Relaxed structures from a DFT study of PH3 adsorbed on fluorinated bixbyite In2O3(111), with 3.4 bridging F per nm²

They can include metastable forms and reference structures, such as a clean host or a free molecule. Learned potentials proposed many of the starting structures, and made any amorphous part.

A slab (F12H3In48O66P), relaxed in r2SCAN+rVV10 with the first 43 atoms held:
130
Lattice="14.3236 0 0 -7.1618 12.4046 0 0 0 26" pbc="T T F"
F 4.151 0.143 5.001
F 12.12 3.526 5
F 5.206 8.733 5
F -0.077 6.39 5.285
F 1.662 9.144 5.285
F -1.592 9.274 5.285
O 3.451 6.006 5.653
O -3.689 6.41 5.653
O 0.231 12.391 5.653
O 8.844 3.03 5.839
O 5.36 3.228 5.839
O 7.274 6.145 5.839
O 10.521 0.148 5.889
O 2.026 3.216 5.889
O 8.93 9.039 5.889
In -1.907 5.341 6.19
In 3.485 8.084 6.189
In -1.586 11.382 6.19
In 3.672 1.929 6.34
In 7.034 1.99 6.258
In 10.812 2.217 6.339
In 9.079 5.097 6.258
In 5.365 5.315 6.258
In 6.994 8.256 6.339
In -0.003 8.269 6.433
In 1.715 5.209 6.535
In -3.512 8.311 6.535
In 1.789 11.287 6.535
In 0.351 2.24 6.654
In -5.401 10.977 6.654
In 5.042 11.591 6.654
O 1.878 0.639 6.799
O 12.827 1.309 6.797
O 6.772 10.455 6.797
O -0.246 4.362 7.107
O 3.502 10.012 7.106
O -3.265 10.432 7.107
O 5.278 0.785 7.202
O 11.001 4.179 7.202
O 5.2 7.438 7.201
O -1.668 7.31 7.318
O 1.661 7.307 7.317
O -0.001 10.191 7.318
O 7.319 2.246 8.334
O 5.462 4.968 8.352
O 8.737 5.242 8.352
O 3.494 2.347 8.549
O 10.552 1.847 8.551
O 7.446 8.205 8.58
O 1.94 4.885 8.726
O 1.955 11.654 8.701
O 0.29 2.026 8.841
O -3.917 8.291 8.756
O 5.265 11.642 8.848
O -5.562 11.13 8.869
In 2.063 0.875 9.145
In 12.544 1.35 9.144
In 6.88 10.184 9.121
In 5.428 1.297 9.208
In 10.493 4.033 9.201
In 5.566 7.063 9.203
In 0 4.14 9.315
In 7.179 4.133 9.345
In -3.546 10.347 9.297
In 3.545 10.343 9.273
In 8.755 1.201 9.471
In 3.83 4.218 9.475
In 1.787 6.928 9.462
In 8.902 7.007 9.547
In -2.052 7.394 9.455
In 0.265 10.494 9.46
O -0.304 6.26 9.841
O 1.881 9.025 9.804
O -1.588 9.498 9.823
O 5.169 9.054 9.914
O -3.249 12.376 9.938
O -1.931 3.394 9.966
O 6.873 0.044 10.144
O 10.812 5.944 10.148
O 3.774 6.444 10.157
O 5.626 3.056 10.396
O 8.888 3.351 10.414
O 7.042 6.058 10.406
O 12.659 0.901 11.303
O 1.677 0.969 11.292
O 7.153 10.346 11.406
O 9.117 0.845 11.48
O 0.29 3.924 11.52
O 3.379 4.091 11.496
O -3.823 10.218 11.524
O 3.553 10.695 11.482
O 8.996 7.453 11.753
O 1.513 6.979 11.872
O 0.375 10.222 11.858
In -0.32 6.019 12.017
O -1.938 7.601 11.981
In 2.083 9.079 11.985
In 5.241 9.493 12.004
In -1.718 9.682 11.996
In -1.656 3.001 12.117
In -7.144 12.403 12.149
In -3.62 12.389 12.1
In 7.321 0.007 12.342
In 3.513 6.062 12.33
In 10.713 6.144 12.27
In 8.819 9.43 12.414
In 10.834 0.176 12.46
In 1.919 2.934 12.45
In 8.988 2.865 12.476
In 5.252 3.151 12.476
In 7.361 6.05 12.45
O -1.953 4.979 12.806
O 3.822 8.171 12.791
O -1.774 11.625 12.786
O 7.058 2.105 12.919
O 3.67 1.859 13.044
O 10.931 2.216 13.043
O 9.054 4.949 12.969
O 5.498 5.244 12.957
F 0.038 1.868 13.338
F 5.505 11.391 13.346
F -5.54 11.519 13.32
O 6.689 8.183 13.358
F 2.199 4.771 13.665
F 1.977 11.914 13.674
F 8.993 8.862 14.365
P 6.668 8.357 14.892
H 5.364 8.086 15.34
H 6.939 9.65 15.341
H 7.476 7.46 15.593

A slab (F12H3In48O66P), relaxed in r2SCAN+rVV10 with the first 43 atoms held:
130
Lattice="14.3236 0 0 -7.1618 12.4046 0 0 0 26" pbc="T T F"
F 4.151 0.143 5.001
F 12.12 3.526 5
F 5.206 8.733 5
F -0.077 6.39 5.285
F 1.662 9.144 5.285
F -1.592 9.274 5.285
O 3.451 6.006 5.653
O -3.689 6.41 5.653
O 0.231 12.391 5.653
O 8.844 3.03 5.839
O 5.36 3.228 5.839
O 7.274 6.145 5.839
O 10.521 0.148 5.889
O 2.026 3.216 5.889
O 8.93 9.039 5.889
In -1.907 5.341 6.19
In 3.485 8.084 6.189
In -1.586 11.382 6.19
In 3.672 1.929 6.34
In 7.034 1.99 6.258
In 10.812 2.217 6.339
In 9.079 5.097 6.258
In 5.365 5.315 6.258
In 6.994 8.256 6.339
In -0.003 8.269 6.433
In 1.715 5.209 6.535
In -3.512 8.311 6.535
In 1.789 11.287 6.535
In 0.351 2.24 6.654
In -5.401 10.977 6.654
In 5.042 11.591 6.654
O 1.878 0.639 6.799
O 12.827 1.309 6.797
O 6.772 10.455 6.797
O -0.246 4.362 7.107
O 3.502 10.012 7.106
O -3.265 10.432 7.107
O 5.278 0.785 7.202
O 11.001 4.179 7.202
O 5.2 7.438 7.201
O -1.668 7.31 7.318
O 1.661 7.307 7.317
O -0.001 10.191 7.318
O 7.319 2.246 8.334
O 5.462 4.967 8.352
O 8.737 5.241 8.352
O 3.494 2.347 8.549
O 10.552 1.847 8.551
O 7.446 8.205 8.58
O 1.94 4.885 8.726
O 1.956 11.654 8.701
O 0.29 2.026 8.841
O -3.917 8.291 8.756
O 5.265 11.641 8.848
O -5.562 11.129 8.869
In 2.063 0.875 9.145
In 12.544 1.35 9.144
In 6.88 10.183 9.121
In 5.428 1.296 9.208
In 10.493 4.033 9.201
In 5.566 7.063 9.203
In 0 4.14 9.315
In 7.179 4.133 9.345
In -3.546 10.347 9.297
In 3.545 10.343 9.273
In 8.755 1.201 9.471
In 3.83 4.218 9.475
In 1.787 6.928 9.462
In 8.903 7.007 9.546
In -2.052 7.394 9.455
In 0.265 10.494 9.46
O -0.304 6.259 9.841
O 1.881 9.025 9.804
O -1.588 9.498 9.823
O 5.169 9.054 9.915
O -3.249 12.375 9.938
O -1.931 3.394 9.966
O 6.873 0.044 10.144
O 10.812 5.943 10.148
O 3.774 6.444 10.157
O 5.626 3.056 10.396
O 8.888 3.351 10.414
O 7.042 6.058 10.406
O 12.659 0.901 11.303
O 1.677 0.969 11.292
O 7.153 10.345 11.407
O 9.118 0.845 11.48
O 0.29 3.924 11.52
O 3.379 4.091 11.496
O -3.823 10.217 11.525
O 3.553 10.695 11.482
O 8.997 7.452 11.753
O 1.513 6.978 11.872
O 0.376 10.222 11.858
In -0.32 6.019 12.017
O -1.938 7.601 11.98
In 2.083 9.079 11.985
In 5.241 9.493 12.005
In -1.718 9.682 11.996
In -1.656 3.001 12.117
In -7.144 12.403 12.15
In -3.62 12.389 12.1
In 7.321 0.007 12.341
In 3.513 6.061 12.33
In 10.713 6.144 12.27
In 1.919 2.934 12.45
In 7.361 6.049 12.45
In 8.819 9.429 12.414
In 10.834 0.176 12.46
In 8.988 2.865 12.476
In 5.252 3.15 12.476
O -1.952 4.979 12.805
O 3.822 8.171 12.791
O -1.774 11.625 12.786
O 7.058 2.105 12.919
O 3.67 1.859 13.044
O 10.931 2.216 13.042
O 9.054 4.949 12.969
O 5.498 5.242 12.957
F 0.038 1.868 13.338
F 5.505 11.392 13.346
F -5.539 11.519 13.32
O 6.688 8.177 13.356
F 2.199 4.771 13.665
F 1.977 11.914 13.674
F 8.988 8.86 14.365
P 6.667 8.341 14.891
H 5.365 8.062 15.339
H 6.931 9.633 15.348
H 7.48 7.443 15.584

A slab (F12H3In48O66P), relaxed in r2SCAN+rVV10 with the first 43 atoms held:
130
Lattice="14.3236 0 0 -7.1618 12.4046 0 0 0 26" pbc="T T F"
F 4.151 0.143 5.001
F 12.12 3.526 5
F 5.206 8.733 5
F -0.077 6.39 5.285
F 1.662 9.144 5.285
F -1.592 9.274 5.285
O 3.451 6.006 5.653
O -3.689 6.41 5.653
O 0.231 12.391 5.653
O 8.844 3.03 5.839
O 5.36 3.228 5.839
O 7.274 6.145 5.839
O 10.521 0.148 5.889
O 2.026 3.216 5.889
O 8.93 9.039 5.889
In -1.907 5.341 6.19
In 3.485 8.084 6.189
In -1.586 11.382 6.19
In 3.672 1.929 6.34
In 7.034 1.99 6.258
In 10.812 2.217 6.339
In 9.079 5.097 6.258
In 5.365 5.315 6.258
In 6.994 8.256 6.339
In -0.003 8.269 6.433
In 1.715 5.209 6.535
In -3.512 8.311 6.535
In 1.789 11.287 6.535
In 0.351 2.24 6.654
In -5.401 10.977 6.654
In 5.042 11.591 6.654
O 1.878 0.639 6.799
O 12.827 1.309 6.797
O 6.772 10.455 6.797
O -0.246 4.362 7.107
O 3.502 10.012 7.106
O -3.265 10.432 7.107
O 5.278 0.785 7.202
O 11.001 4.179 7.202
O 5.2 7.438 7.201
O -1.668 7.31 7.318
O 1.661 7.307 7.317
O -0.001 10.191 7.318
O 7.319 2.263 8.348
O 5.468 4.965 8.355
O 8.741 5.23 8.366
O 10.53 1.873 8.559
O 3.491 2.333 8.565
O 7.455 8.208 8.591
O 1.946 4.873 8.717
O 1.962 11.632 8.699
O 0.286 2.017 8.845
O -3.912 8.278 8.753
O -5.558 11.127 8.846
O 5.235 11.658 8.835
In 12.529 1.358 9.138
In 6.854 10.2 9.103
In 2.053 0.861 9.155
In 5.408 1.285 9.215
In 10.495 4.058 9.209
In 5.565 7.075 9.207
In 0.004 4.135 9.301
In -3.572 10.333 9.301
In 3.559 10.326 9.297
In 8.743 1.171 9.421
In 7.167 4.149 9.378
In -2.023 7.397 9.435
In 3.831 4.217 9.479
In 1.798 6.92 9.46
In 0.268 10.477 9.453
In 8.911 6.991 9.555
O -0.29 6.245 9.826
O 1.88 9.021 9.804
O -1.605 9.512 9.817
O -1.935 3.407 9.941
O 5.166 9.046 9.936
O -3.265 12.353 9.968
O 6.863 0.03 10.13
O 3.778 6.419 10.15
O 10.854 5.96 10.173
O 5.625 3.043 10.407
O 7.032 6.07 10.436
O 8.891 3.449 10.484
O 7.1 10.54 11.248
O 1.661 0.967 11.318
O 12.608 0.963 11.305
O 9.123 0.795 11.42
O 0.274 3.903 11.504
O 3.365 4.079 11.504
O 3.583 10.67 11.524
O -3.903 10.149 11.565
O 9.059 7.376 11.743
O 1.522 6.965 11.837
O 0.384 10.22 11.861
In -0.271 5.975 12.009
O -1.778 7.639 11.959
In 2.1 9.067 11.984
In -1.728 9.703 11.981
In -1.705 3.028 12.088
In 5.294 9.455 12.088
In -3.675 12.354 12.121
In 14.296 0.045 12.167
In 3.493 6.055 12.339
In -3.459 6.384 12.288
In 8.601 9.404 12.277
In 0.137 12.368 12.323
In 8.917 2.716 12.408
In 10.841 0.167 12.461
In 1.902 2.921 12.455
In 5.225 3.148 12.474
In 7.134 6.406 12.486
O -1.97 4.994 12.793
O 3.798 8.13 12.78
O -1.81 11.614 12.785
O 7.015 2.046 12.929
O 5.471 5.234 12.957
O 6.885 8.414 13.027
O 3.654 1.84 13.052
O 10.858 2.259 13.059
F -5.618 11.398 13.332
F 5.485 11.517 13.345
F 0.003 1.9 13.351
O 8.782 4.841 13.369
F 2.108 4.768 13.643
F 1.939 12.017 13.68
F 10.227 6.742 14.254
P 9.261 4.85 14.855
H 10.622 4.656 15.086
H 8.701 3.672 15.398
H 8.714 5.83 15.681
